Relaxed crystal structures

SrPd2Au3 (P6/mmm), relaxed in r2SCAN:
{"group": "P6/mmm", "cell": {"a": 5.558, "c": 4.517}, "sites": [["Sr", "1a", 0, 0, 0], ["Pd", "2c", "1/3", "2/3", 0], ["Au", "3g", 0.5, 0, 0.5]]}

SrPt2Al3 (P6/mmm), relaxed in r2SCAN:
{"group": "P6/mmm", "cell": {"a": 5.64, "c": 4.097}, "sites": [["Sr", "1a", 0, 0, 0], ["Pt", "2c", "1/3", "2/3", 0], ["Al", "3g", 0.5, 0, 0.5]]}

SrSc2Pt3 (P6/mmm), relaxed in r2SCAN:
{"group": "P6/mmm", "cell": {"a": 5.923, "c": 4.14}, "sites": [["Sr", "1a", 0, 0, 0], ["Sc", "2c", "1/3", "2/3", 0], ["Pt", "3g", 0.5, 0, 0.5]]}

SrMg2Pt3 (P6/mmm), relaxed in r2SCAN:
{"group": "P6/mmm", "cell": {"a": 5.713, "c": 4.118}, "sites": [["Sr", "1a", 0, 0, 0], ["Mg", "2c", "1/3", "2/3", 0], ["Pt", "3g", 0.5, 0, 0.5]]}

SrPt3Zn2 (P6/mmm), relaxed in r2SCAN:
{"group": "P6/mmm", "cell": {"a": 5.619, "c": 3.975}, "sites": [["Sr", "1a", 0, 0, 0], ["Zn", "2c", "1/3", "2/3", 0], ["Pt", "3g", 0.5, 0, 0.5]]}
